Relaxed structures: Ta6RhPt5

One point defect at a time was put into Ta6RhPt5: Rh-on-Ta antisite (next to 6 Pt, 2 Rh and 4 Ta); Pt-on-Ta antisite (next to 6 Pt, 2 Rh and 4 Ta); Ta vacancy (next to 7 Pt, 1 Rh and 4 Ta). The perfect cell has 36 atoms. Its lattice was held, and the atoms relaxed.

Ta6RhPt5 (Immm), relaxed in PBEsol:
{"group": "Immm", "cell": {"a": 3.951, "b": 8.09, "c": 11.849}, "sites": [["Pt", "2c", 0, 0, 0.5], ["Pt", "4i", 0, 0, 0.1673], ["Pt", "4j", 0, 0.5, 0.1658], ["Rh", "2b", 0, 0.5, 0.5], ["Ta", "4g", 0, 0.2462, 0], ["Ta", "8l", 0, 0.2519, 0.334]]}

A neutral Rh-on-Ta antisite (next to 6 Pt, 2 Rh and 4 Ta) in Ta6RhPt5 (Immm), 36-atom cell, relaxed in r2SCAN:
{"group": "Imm2", "cell": {"a": 11.901, "b": 11.913, "c": 8.138}, "sites": [["Pt", "2b", 0, 0.5, 0.4997], ["Pt", "4c", 0.1651, 0, 0.501], ["Pt", "4c", 0.1659, 0, 0.9984], ["Pt", "4d", 0, 0.1665, 0.5017], ["Pt", "8e", 0.1664, 0.3329, 0.5002], ["Pt", "8e", 0.1677, 0.3329, 0], ["Rh", "2a", 0, 0, 0.248], ["Rh", "2b", 0, 0.5, 0.9997], ["Rh", "4d", 0, 0.1658, 0.0002], ["Ta", "2a", 0, 0, 0.7518], ["Ta", "4c", 0.1653, 0.5, 0.7518], ["Ta", "4c", 0.1685, 0.5, 0.2482], ["Ta", "4d", 0, 0.3319, 0.7536], ["Ta", "4d", 0, 0.3351, 0.2457], ["Ta", "8e", 0.161, 0.1625, 0.2476], ["Ta", "8e", 0.1656, 0.1668, 0.7522]]}

A neutral Rh-on-Ta antisite (next to 6 Pt, 2 Rh and 4 Ta) in Ta6RhPt5 (Immm), 36-atom cell, relaxed in PBEsol:
{"group": "Imm2", "cell": {"a": 11.849, "b": 11.854, "c": 8.09}, "sites": [["Pt", "2a", 0, 0, 0.4997], ["Pt", "4c", 0.1651, 0.5, 0.501], ["Pt", "4c", 0.1659, 0.5, 0.9985], ["Pt", "4d", 0, 0.3335, 0.5016], ["Pt", "8e", 0.1664, 0.167, 0.5002], ["Pt", "8e", 0.1677, 0.167, 0], ["Rh", "2a", 0, 0, 0.9997], ["Rh", "2b", 0, 0.5, 0.2479], ["Rh", "4d", 0, 0.3342, 0.0001], ["Ta", "2b", 0, 0.5, 0.752], ["Ta", "4c", 0.1652, 0, 0.7518], ["Ta", "4c", 0.1682, 0, 0.2482], ["Ta", "4d", 0, 0.1649, 0.2457], ["Ta", "4d", 0, 0.1679, 0.7536], ["Ta", "8e", 0.1612, 0.3373, 0.2476], ["Ta", "8e", 0.1656, 0.3332, 0.7522]]}

A neutral Pt-on-Ta antisite (next to 6 Pt, 2 Rh and 4 Ta) in Ta6RhPt5 (Immm), 36-atom cell, relaxed in r2SCAN:
{"group": "Imm2", "cell": {"a": 11.901, "b": 11.913, "c": 8.138}, "sites": [["Pt", "2a", 0, 0, 0.2476], ["Pt", "2b", 0, 0.5, 0.4995], ["Pt", "4c", 0.1657, 0, 0.5025], ["Pt", "4c", 0.1666, 0, 0.9969], ["Pt", "4d", 0, 0.167, 0.503], ["Pt", "8e", 0.1663, 0.3329, 0.5001], ["Pt", "8e", 0.1676, 0.3331, 0], ["Rh", "2b", 0, 0.5, 0.9996], ["Rh", "4d", 0, 0.1661, 0.9992], ["Ta", "2a", 0, 0, 0.7519], ["Ta", "4c", 0.165, 0.5, 0.7517], ["Ta", "4c", 0.1686, 0.5, 0.2482], ["Ta", "4d", 0, 0.3318, 0.7536], ["Ta", "4d", 0, 0.3353, 0.2457], ["Ta", "8e", 0.163, 0.1644, 0.2477], ["Ta", "8e", 0.1658, 0.167, 0.7522]]}

A neutral Pt-on-Ta antisite (next to 6 Pt, 2 Rh and 4 Ta) in Ta6RhPt5 (Immm), 36-atom cell, relaxed in PBEsol:
{"group": "Imm2", "cell": {"a": 11.849, "b": 11.854, "c": 8.09}, "sites": [["Pt", "2a", 0, 0, 0.4996], ["Pt", "2b", 0, 0.5, 0.2474], ["Pt", "4c", 0.1657, 0.5, 0.5022], ["Pt", "4c", 0.1666, 0.5, 0.9972], ["Pt", "4d", 0, 0.333, 0.5027], ["Pt", "8e", 0.1663, 0.167, 0.5001], ["Pt", "8e", 0.1676, 0.1669, 0], ["Rh", "2a", 0, 0, 0.9996], ["Rh", "4d", 0, 0.334, 0.9994], ["Ta", "2b", 0, 0.5, 0.7521], ["Ta", "4c", 0.1649, 0, 0.7518], ["Ta", "4c", 0.1683, 0, 0.2482], ["Ta", "4d", 0, 0.1647, 0.2457], ["Ta", "4d", 0, 0.168, 0.7536], ["Ta", "8e", 0.1632, 0.3353, 0.2476], ["Ta", "8e", 0.1657, 0.3331, 0.7522]]}

A neutral Ta vacancy (next to 7 Pt, 1 Rh and 4 Ta) in Ta6RhPt5 (Immm), 36-atom cell, relaxed in r2SCAN:
35
Lattice="0 8.1376 0 5.9565 -4.0688 -5.9506 -5.9565 -4.0688 -5.9506" pbc="T T T"
Ta 0 -6.133 -11.888
Ta 0 -2.01 -11.887
Pt 0 -4.055 -9.915
Pt 0 -0.02 -9.905
Ta -1.88 -6.118 -9.82
Ta 1.88 -6.118 -9.82
Pt -1.974 -4.049 -7.938
Pt 1.974 -4.049 -7.938
Ta -3.957 -2.051 -7.926
Ta 3.957 -2.051 -7.926
Ta 0 -2.045 -7.939
Pt -1.977 -0.02 -7.925
Pt 1.977 -0.02 -7.925
Ta -3.957 2.049 -7.923
Ta 3.957 2.049 -7.923
Ta -1.868 2.076 -6.058
Ta 1.868 2.076 -6.058
Rh 0 -4.045 -5.956
Pt 0 -0.016 -5.964
Ta -2.011 -2.067 -5.927
Ta 2.011 -2.067 -5.927
Pt -3.963 -0.003 -5.944
Pt 3.963 -0.003 -5.944
Rh -3.959 4.067 -5.942
Rh 3.959 4.067 -5.942
Ta 0 -2.045 -3.986
Pt -1.991 -0.001 -3.985
Pt 1.991 -0.001 -3.985
Ta -3.943 2.049 -4.003
Ta 0 2.045 -3.977
Ta 3.943 2.049 -4.003
Pt -1.991 4.066 -3.969
Pt 1.991 4.066 -3.969
Pt 0 -0.002 -1.985
Pt 0 4.069 -1.973

A neutral Ta vacancy (next to 7 Pt, 1 Rh and 4 Ta) in Ta6RhPt5 (Immm), 36-atom cell, relaxed in PBEsol:
35
Lattice="0 8.0899 0 5.9271 -4.045 -5.9247 -5.9271 -4.045 -5.9247" pbc="T T T"
Ta 0 -6.098 -11.835
Ta 0 -1.997 -11.839
Pt 0 -4.025 -9.874
Pt 0 -0.024 -9.862
Ta -1.872 -6.082 -9.778
Ta 1.872 -6.082 -9.778
Pt -1.964 -4.02 -7.905
Pt 1.964 -4.02 -7.905
Ta -3.941 -2.04 -7.891
Ta 0 -2.034 -7.903
Ta 3.941 -2.04 -7.891
Pt -1.968 -0.025 -7.89
Pt 1.968 -0.025 -7.89
Ta -3.936 2.038 -7.888
Ta 3.936 2.038 -7.888
Ta -1.858 2.064 -6.032
Ta 1.858 2.064 -6.032
Rh 0 -4.017 -5.929
Ta -2.001 -2.055 -5.901
Ta 2.001 -2.055 -5.901
Pt -3.944 -0.002 -5.919
Pt 0 -0.023 -5.935
Pt 3.944 -0.002 -5.919
Rh -3.94 4.043 -5.917
Rh 3.94 4.043 -5.917
Ta 0 -2.034 -3.965
Pt -1.981 -0.001 -3.967
Pt 1.981 -0.001 -3.967
Ta -3.923 2.038 -3.987
Ta 0 2.033 -3.961
Ta 3.923 2.038 -3.987
Pt -1.981 4.043 -3.95
Pt 1.981 4.043 -3.95
Pt 0 -0.002 -1.977
Pt 0 4.045 -1.964
